Relaxed structures from a DFT study of TiCl4 adsorbed on fluorinated α-Al2O3(0001), with 5.1 terminal F and 5.1 bridging F per nm²

They can include metastable forms and reference structures, such as a clean host or a free molecule. Learned potentials proposed many of the starting structures, and made any amorphous part.

A slab (Al56Cl4F28O70Ti), relaxed in r2SCAN+rVV10 with the first 42 atoms held:
159
Lattice="12.5758 0 0 -6.2879 10.891 0 0 0 32" pbc="T T F"
F 8.126 1.446 5.001
F 3.639 3.002 5.001
F -0.848 4.56 5
F 7.23 6.113 5.001
F 2.74 7.672 5
F -1.755 9.225 5
F 6.331 10.783 5
Al 0.031 0.167 6.603
Al 8.114 1.724 6.604
Al 3.624 3.28 6.603
Al -0.867 4.836 6.604
Al 7.217 6.391 6.604
Al 2.726 7.947 6.604
Al -1.766 9.503 6.603
F 8.436 0.029 7.319
F 3.944 1.585 7.319
F -0.547 3.14 7.318
F 7.538 4.697 7.318
F 3.046 6.253 7.318
F -1.444 7.808 7.318
F 6.639 9.364 7.318
O 11.106 0.622 7.385
O 1.325 1.072 7.357
O 6.614 2.178 7.385
O 9.409 2.628 7.357
O 2.123 3.734 7.385
O 4.918 4.184 7.357
O -2.368 5.29 7.385
O 0.427 5.74 7.357
O 5.716 6.846 7.385
O -4.065 7.295 7.357
O 1.225 8.402 7.385
O 4.02 8.852 7.357
O -3.267 9.957 7.385
O -0.472 10.407 7.357
Al 5.508 1.033 8.221
Al 1.017 2.589 8.221
Al 9.102 4.145 8.221
Al 4.61 5.701 8.221
Al 0.118 7.257 8.221
Al -4.372 8.813 8.221
Al 3.712 10.369 8.221
Al 2.663 0.47 8.542
Al 10.748 2.026 8.542
Al 6.257 3.582 8.542
Al 1.763 5.138 8.544
Al -2.727 6.693 8.543
Al 5.358 8.249 8.542
Al 0.866 9.804 8.543
O 4.29 0.109 9.469
O 6.813 0.526 9.488
O 9.612 0.9 9.468
O -0.201 1.666 9.469
O 2.322 2.082 9.489
O 5.12 2.456 9.467
O 7.883 3.22 9.466
O 10.408 3.635 9.487
O 0.626 4.011 9.47
O 3.39 4.778 9.469
O 5.913 5.195 9.485
O 8.713 5.567 9.464
O -1.1 6.335 9.467
O 1.423 6.749 9.489
O 4.22 7.124 9.468
O 6.982 7.892 9.464
O -3.066 8.307 9.485
O -0.271 8.679 9.47
O 2.492 9.445 9.469
O 5.016 9.861 9.489
O -4.762 10.236 9.468
Al 0.015 0.01 10.296
Al 8.101 1.567 10.293
Al 3.609 3.123 10.294
Al -0.887 4.679 10.299
Al 7.202 6.235 10.295
Al 2.708 7.788 10.295
Al -1.783 9.342 10.298
Al 5.378 1.03 10.819
Al 0.884 2.587 10.821
Al 8.97 4.144 10.824
Al 4.481 5.699 10.82
Al -0.02 7.253 10.826
Al -4.504 8.809 10.818
Al 3.581 10.366 10.82
O 8.354 0.14 11.647
O 11.156 0.515 11.629
O 6.661 2.073 11.63
O 2.171 3.626 11.63
O 4.696 4.042 11.65
O 7.451 4.807 11.631
O -2.31 5.178 11.619
O 5.764 6.738 11.631
O 8.286 7.162 11.635
O 1.271 8.294 11.632
O -3.22 9.851 11.629
O 1.105 0.93 11.653
O 3.868 1.695 11.652
O 9.188 2.488 11.654
O -0.625 3.249 11.659
O 0.207 5.597 11.652
O 2.969 6.364 11.654
O -1.532 7.913 11.66
O 3.798 8.709 11.652
O 6.562 9.476 11.652
O -0.694 10.264 11.652
Al 2.732 0.569 12.576
Al 10.814 2.126 12.584
Al 6.331 3.692 12.574
Al 1.83 5.239 12.579
Al -2.684 6.774 12.604
Al 5.429 8.345 12.577
Al 0.933 9.907 12.577
Al 12.461 0.003 12.89
Al 7.965 1.568 12.885
Al 3.48 3.12 12.887
Al -1.023 4.677 12.892
Al 7.091 6.224 12.892
Al 2.58 7.787 12.889
Al -1.916 9.333 12.889
O 6.864 0.424 13.736
O 2.374 1.976 13.734
O 5.966 5.091 13.731
F 8.663 5.696 13.707
O 1.476 6.646 13.739
O -3.022 8.204 13.744
O 5.066 9.753 13.736
F 9.545 0.999 13.77
O -0.421 1.517 13.769
F 5.04 2.57 13.808
O 7.658 3.09 13.762
O 10.462 3.538 13.753
F 0.554 4.126 13.806
O 3.171 4.633 13.764
O -1.313 6.191 13.767
F 4.142 7.236 13.815
O 6.762 7.741 13.762
F -0.346 8.795 13.814
O 2.272 9.302 13.765
F -4.84 10.345 13.815
O -2.219 10.854 13.761
Al 5.359 0.876 14.505
Al 0.873 2.433 14.505
Al 4.467 5.542 14.507
Al -0.026 7.1 14.512
Al -4.525 8.648 14.517
Al 3.566 10.212 14.51
Al 8.987 3.792 14.674
F 9.154 2.514 15.901
F 5.339 1.152 16.113
F 0.864 2.708 16.113
F 4.476 5.776 16.122
F -0.052 7.341 16.125
F -4.545 8.888 16.13
F 3.556 10.473 16.121
Cl 8.81 5.107 16.452
Ti 9.115 3.031 17.865
Cl 11.119 2.329 18.215
Cl 7.698 1.46 18.278
Cl 8.777 4.365 19.559

A slab (Al56Cl4F28O70Ti), relaxed in r2SCAN+rVV10 with the first 42 atoms held:
159
Lattice="12.5758 0 0 -6.2879 10.891 0 0 0 32" pbc="T T F"
F 8.126 1.446 5.001
F 3.639 3.002 5.001
F -0.848 4.56 5
F 7.23 6.113 5.001
F 2.74 7.672 5
F -1.755 9.225 5
F 6.331 10.783 5
Al 0.031 0.167 6.603
Al 8.114 1.724 6.604
Al 3.624 3.28 6.603
Al -0.867 4.836 6.604
Al 7.217 6.391 6.604
Al 2.726 7.947 6.604
Al -1.766 9.503 6.603
F 8.436 0.029 7.319
F 3.944 1.585 7.319
F -0.547 3.14 7.318
F 7.538 4.697 7.318
F 3.046 6.253 7.318
F -1.444 7.808 7.318
F 6.639 9.364 7.318
O 11.106 0.622 7.385
O 1.325 1.072 7.357
O 6.614 2.178 7.385
O 9.409 2.628 7.357
O 2.123 3.734 7.385
O 4.918 4.184 7.357
O -2.368 5.29 7.385
O 0.427 5.74 7.357
O 5.716 6.846 7.385
O -4.065 7.295 7.357
O 1.225 8.402 7.385
O 4.02 8.852 7.357
O -3.267 9.957 7.385
O -0.472 10.407 7.357
Al 5.508 1.033 8.221
Al 1.017 2.589 8.221
Al 9.102 4.145 8.221
Al 4.61 5.701 8.221
Al 0.118 7.257 8.221
Al -4.372 8.813 8.221
Al 3.712 10.369 8.221
Al 2.664 0.47 8.542
Al 10.748 2.027 8.542
Al 6.256 3.582 8.543
Al 1.762 5.137 8.545
Al -2.727 6.693 8.543
Al 5.358 8.249 8.541
Al 0.865 9.804 8.543
O 4.29 0.11 9.47
O 6.813 0.526 9.489
O 9.612 0.9 9.467
O -0.201 1.665 9.469
O 2.323 2.082 9.489
O 5.119 2.456 9.468
O 7.883 3.219 9.466
O 10.408 3.634 9.487
O 0.626 4.011 9.471
O 3.389 4.777 9.469
O 5.913 5.195 9.484
O 8.714 5.566 9.463
O -1.1 6.334 9.468
O 1.423 6.749 9.488
O 4.219 7.124 9.467
O 6.982 7.892 9.461
O -3.066 8.308 9.485
O -0.271 8.679 9.47
O 2.492 9.445 9.468
O 5.016 9.861 9.488
O -4.761 10.237 9.467
Al 0.016 0.009 10.293
Al 8.101 1.566 10.293
Al 3.608 3.123 10.296
Al -0.888 4.678 10.302
Al 7.203 6.236 10.292
Al 2.708 7.788 10.294
Al -1.782 9.343 10.299
Al 5.377 1.03 10.82
Al 0.883 2.587 10.822
Al 8.969 4.144 10.824
Al 4.48 5.699 10.82
Al -0.021 7.251 10.826
Al -4.502 8.811 10.816
Al 3.581 10.365 10.819
O 8.356 0.141 11.648
O 11.156 0.514 11.627
O 6.661 2.074 11.631
O 2.17 3.625 11.632
O 7.447 4.808 11.625
O -2.31 5.173 11.622
O 5.763 6.738 11.628
O 8.286 7.164 11.63
O 1.271 8.294 11.632
O 3.797 8.708 11.65
O 6.563 9.476 11.647
O -3.218 9.852 11.632
O 1.105 0.93 11.653
O 3.867 1.695 11.656
O 9.188 2.487 11.656
O -0.626 3.247 11.664
O 4.694 4.042 11.651
O 0.206 5.595 11.653
O 2.968 6.362 11.653
O -1.531 7.913 11.66
O -0.693 10.265 11.653
Al 2.731 0.569 12.582
Al 10.813 2.121 12.586
Al 6.33 3.695 12.572
Al 1.828 5.238 12.579
Al -2.685 6.774 12.603
Al 5.431 8.344 12.571
Al 0.935 9.908 12.575
Al 12.465 0.002 12.885
Al 7.967 1.574 12.886
Al 3.478 3.119 12.89
Al -1.027 4.671 12.9
Al 7.09 6.225 12.887
Al 2.58 7.785 12.888
Al -1.915 9.333 12.892
O 6.869 0.425 13.734
O 2.371 1.976 13.741
O 5.965 5.093 13.73
F 8.666 5.698 13.679
O 1.475 6.645 13.738
O -3.021 8.204 13.744
O 5.071 9.749 13.726
F 9.543 0.999 13.78
O -0.422 1.511 13.766
F 5.038 2.569 13.813
O 7.661 3.098 13.759
O 10.46 3.524 13.769
F 0.551 4.122 13.812
O 3.17 4.633 13.764
O -1.313 6.189 13.766
F 4.141 7.236 13.813
O 6.764 7.742 13.758
F -0.345 8.795 13.813
O 2.273 9.301 13.763
F -4.836 10.344 13.809
O -2.215 10.855 13.768
Al 5.366 0.878 14.504
Al 0.865 2.429 14.51
Al 4.466 5.543 14.506
Al -0.028 7.099 14.512
Al -4.524 8.643 14.519
Al 3.574 10.206 14.5
Al 8.984 3.815 14.68
F 8.984 2.485 15.939
F 5.406 1.161 16.113
F 0.814 2.692 16.12
F 4.46 5.78 16.121
F -0.044 7.355 16.123
F -4.548 8.906 16.128
F 3.604 10.452 16.111
Cl 8.916 5.16 16.394
Ti 8.377 2.915 17.757
Cl 6.394 3.72 18.049
Cl 8.102 0.841 18.283
Cl 9.737 3.612 19.287

A slab (Al56Cl4F28O70Ti), relaxed in r2SCAN+rVV10 with the first 42 atoms held:
159
Lattice="12.5758 0 0 -6.2879 10.891 0 0 0 32" pbc="T T F"
F 8.126 1.446 5.001
F 3.639 3.002 5.001
F -0.848 4.56 5
F 7.23 6.113 5.001
F 2.74 7.672 5
F -1.755 9.225 5
F 6.331 10.783 5
Al 0.031 0.167 6.603
Al 8.114 1.724 6.604
Al 3.624 3.28 6.603
Al -0.867 4.836 6.604
Al 7.217 6.391 6.604
Al 2.726 7.947 6.604
Al -1.766 9.503 6.603
F 8.436 0.029 7.319
F 3.944 1.585 7.319
F -0.547 3.14 7.318
F 7.538 4.697 7.318
F 3.046 6.253 7.318
F -1.444 7.808 7.318
F 6.639 9.364 7.318
O 11.106 0.622 7.385
O 1.325 1.072 7.357
O 6.614 2.178 7.385
O 9.409 2.628 7.357
O 2.123 3.734 7.385
O 4.918 4.184 7.357
O -2.368 5.29 7.385
O 0.427 5.74 7.357
O 5.716 6.846 7.385
O -4.065 7.295 7.357
O 1.225 8.402 7.385
O 4.02 8.852 7.357
O -3.267 9.957 7.385
O -0.472 10.407 7.357
Al 5.508 1.033 8.221
Al 1.017 2.589 8.221
Al 9.102 4.145 8.221
Al 4.61 5.701 8.221
Al 0.118 7.257 8.221
Al -4.372 8.813 8.221
Al 3.712 10.369 8.221
Al 2.662 0.47 8.543
Al 10.747 2.026 8.542
Al 6.256 3.581 8.541
Al 1.763 5.137 8.543
Al -2.727 6.693 8.543
Al 5.357 8.25 8.542
Al 0.867 9.806 8.543
O 4.289 0.109 9.469
O 6.812 0.527 9.485
O 9.611 0.899 9.463
O -0.201 1.668 9.466
O 2.322 2.081 9.487
O 5.118 2.456 9.466
O 7.879 3.225 9.461
O 10.408 3.64 9.484
O 0.627 4.012 9.469
O 3.39 4.778 9.468
O 5.914 5.194 9.488
O 8.712 5.569 9.468
O -1.1 6.334 9.47
O 1.423 6.75 9.49
O 4.221 7.123 9.467
O 6.985 7.889 9.469
O -3.067 8.305 9.489
O -0.27 8.679 9.469
O 2.494 9.442 9.467
O 5.018 9.857 9.486
O -4.763 10.234 9.469
Al 0.011 0.011 10.297
Al 8.101 1.569 10.292
Al 3.607 3.12 10.292
Al -0.885 4.675 10.298
Al 7.2 6.234 10.295
Al 2.712 7.79 10.294
Al -1.781 9.345 10.296
Al 5.38 1.029 10.82
Al 0.877 2.584 10.824
Al 8.969 4.144 10.816
Al 4.479 5.697 10.819
Al -0.012 7.254 10.821
Al -4.506 8.811 10.821
Al 3.58 10.368 10.824
O 8.348 0.134 11.632
O 11.168 0.513 11.611
O 6.662 2.069 11.629
O 9.182 2.496 11.628
O 2.168 3.624 11.627
O 4.696 4.04 11.649
O -2.322 5.184 11.631
O 2.966 6.363 11.648
O 5.764 6.739 11.629
O 1.273 8.296 11.637
O -3.219 9.848 11.633
O 1.107 0.929 11.651
O 3.867 1.693 11.652
O -0.634 3.247 11.659
O 7.458 4.809 11.65
O 0.204 5.596 11.651
O 8.289 7.155 11.654
O -1.523 7.918 11.656
O 3.797 8.711 11.657
O 6.561 9.473 11.659
O -0.693 10.263 11.652
Al 2.729 0.569 12.578
Al 10.789 2.108 12.599
Al 6.327 3.676 12.575
Al 1.83 5.236 12.572
Al -2.66 6.792 12.581
Al 5.422 8.355 12.585
Al 0.944 9.911 12.583
Al 12.451 0.013 12.89
Al 7.989 1.556 12.886
Al 3.478 3.114 12.884
Al -1.018 4.666 12.89
Al 7.068 6.228 12.887
Al 2.579 7.787 12.89
Al -1.909 9.342 12.889
O 6.868 0.421 13.731
F 9.572 1.032 13.669
O 2.374 1.976 13.736
O 10.45 3.538 13.742
O 5.963 5.084 13.734
O 1.475 6.64 13.734
O -3.019 8.201 13.741
O 5.065 9.773 13.748
O -0.414 1.526 13.764
F 5.042 2.567 13.81
O 7.661 3.073 13.759
F 0.551 4.125 13.813
O 3.165 4.628 13.755
F 8.633 5.679 13.81
O -1.319 6.187 13.766
F 4.151 7.221 13.789
O 6.758 7.741 13.766
F -0.348 8.791 13.812
O 2.277 9.296 13.788
F -4.837 10.348 13.811
O -2.217 10.856 13.765
Al 5.369 0.874 14.507
Al 0.873 2.432 14.511
Al 8.948 3.978 14.518
Al 4.458 5.533 14.501
Al -0.025 7.097 14.508
Al -4.526 8.654 14.505
Al 3.591 10.048 14.681
F 3.998 8.816 15.968
F 5.364 1.117 16.12
F 0.86 2.675 16.125
F 8.92 4.247 16.127
F 4.414 5.752 16.116
F -0.008 7.372 16.117
F -4.593 8.903 16.118
Cl 9.495 0.484 16.376
Ti 4.459 9.473 17.764
Cl 6.087 10.881 17.972
Cl 5.403 7.618 18.327
Cl 2.983 9.74 19.322

A slab (Al56Cl4F28O70Ti), relaxed in r2SCAN+rVV10 with the first 42 atoms held:
159
Lattice="12.5758 0 0 -6.2879 10.891 0 0 0 32" pbc="T T F"
F 8.126 1.446 5.001
F 3.639 3.002 5.001
F -0.848 4.56 5
F 7.23 6.113 5.001
F 2.74 7.672 5
F -1.755 9.225 5
F 6.331 10.783 5
Al 0.031 0.167 6.603
Al 8.114 1.724 6.604
Al 3.624 3.28 6.603
Al -0.867 4.836 6.604
Al 7.217 6.391 6.604
Al 2.726 7.947 6.604
Al -1.766 9.503 6.603
F 8.436 0.029 7.319
F 3.944 1.585 7.319
F -0.547 3.14 7.318
F 7.538 4.697 7.318
F 3.046 6.253 7.318
F -1.444 7.808 7.318
F 6.639 9.364 7.318
O 11.106 0.622 7.385
O 1.325 1.072 7.357
O 6.614 2.178 7.385
O 9.409 2.628 7.357
O 2.123 3.734 7.385
O 4.918 4.184 7.357
O -2.368 5.29 7.385
O 0.427 5.74 7.357
O 5.716 6.846 7.385
O -4.065 7.295 7.357
O 1.225 8.402 7.385
O 4.02 8.852 7.357
O -3.267 9.957 7.385
O -0.472 10.407 7.357
Al 5.508 1.033 8.221
Al 1.017 2.589 8.221
Al 9.102 4.145 8.221
Al 4.61 5.701 8.221
Al 0.118 7.257 8.221
Al -4.372 8.813 8.221
Al 3.712 10.369 8.221
Al 2.663 0.471 8.542
Al 10.748 2.026 8.543
Al 6.254 3.581 8.544
Al 1.764 5.138 8.542
Al -2.727 6.693 8.541
Al 5.357 8.249 8.543
Al 0.867 9.805 8.542
O 4.29 0.11 9.469
O 6.814 0.526 9.489
O 9.611 0.9 9.469
O -0.201 1.662 9.468
O 2.323 2.078 9.488
O 5.117 2.455 9.47
O 7.881 3.221 9.469
O 10.405 3.639 9.484
O 0.629 4.01 9.463
O 3.392 4.779 9.467
O 5.915 5.192 9.487
O 8.711 5.567 9.466
O -1.103 6.337 9.461
O 1.425 6.752 9.484
O 4.22 7.124 9.469
O 6.983 7.89 9.468
O -3.068 8.306 9.488
O -0.27 8.681 9.467
O 2.493 9.446 9.47
O 5.017 9.862 9.49
O -4.761 10.235 9.468
Al 0.017 0.01 10.296
Al 8.1 1.566 10.296
Al 3.603 3.123 10.299
Al -0.882 4.68 10.29
Al 7.2 6.232 10.292
Al 2.709 7.787 10.298
Al -1.781 9.345 10.295
Al 5.375 1.031 10.822
Al 0.885 2.588 10.824
Al 8.972 4.142 10.819
Al 4.47 5.696 10.824
Al -0.012 7.256 10.816
Al -4.504 8.809 10.82
Al 3.581 10.366 10.821
O 11.154 0.517 11.636
O 6.662 2.069 11.632
O -0.637 3.248 11.628
O 2.183 3.621 11.617
O -2.321 5.181 11.627
O 0.2 5.608 11.627
O 5.761 6.737 11.627
O 8.289 7.151 11.648
O -1.523 7.921 11.648
O 1.272 8.297 11.631
O -3.218 9.851 11.63
O 8.358 0.139 11.656
O 1.104 0.931 11.661
O 3.866 1.692 11.661
O 9.187 2.485 11.651
O 4.698 4.04 11.651
O 7.459 4.806 11.651
O 2.96 6.358 11.659
O 3.798 8.709 11.652
O 6.56 9.476 11.65
O -0.693 10.266 11.654
Al 2.73 0.571 12.586
Al 10.822 2.135 12.577
Al 6.321 3.681 12.578
Al 1.806 5.22 12.599
Al -2.654 6.788 12.571
Al 5.424 8.35 12.575
Al 0.934 9.904 12.582
Al 12.46 0.012 12.892
Al 7.97 1.562 12.89
Al 3.468 3.122 12.893
Al -0.995 4.669 12.883
Al 7.07 6.226 12.884
Al 2.575 7.779 12.89
Al -1.911 9.338 12.887
O 6.861 0.421 13.741
O 10.46 3.535 13.732
F 0.584 4.144 13.669
O 5.966 5.088 13.735
O 1.469 6.649 13.741
O -3.016 8.193 13.727
O 5.069 9.757 13.736
F 9.534 1.014 13.81
O -0.419 1.534 13.774
O 2.373 1.983 13.76
F 5.044 2.569 13.807
O 7.663 3.078 13.763
O 3.177 4.635 13.768
F 8.633 5.68 13.81
O -1.321 6.185 13.757
F 4.145 7.238 13.811
O 6.759 7.74 13.757
F -0.349 8.788 13.813
O 2.275 9.3 13.766
F -4.832 10.325 13.799
O -2.221 10.85 13.767
Al 5.356 0.876 14.511
Al 8.959 3.988 14.506
Al 4.466 5.545 14.511
Al -0.034 7.087 14.518
Al -4.516 8.63 14.507
Al 3.567 10.211 14.511
Al 0.896 2.293 14.663
F 0.724 3.456 15.934
F 5.304 1.149 16.119
F 8.95 4.228 16.119
F 4.456 5.8 16.122
F -0.055 7.332 16.13
F -4.511 8.8 16.128
F 3.577 10.494 16.118
Cl 1.101 0.857 16.456
Ti 0.832 2.748 17.924
Cl -1.099 3.67 18.247
Cl 2.474 4.123 18.23
Cl 1.003 1.427 19.639
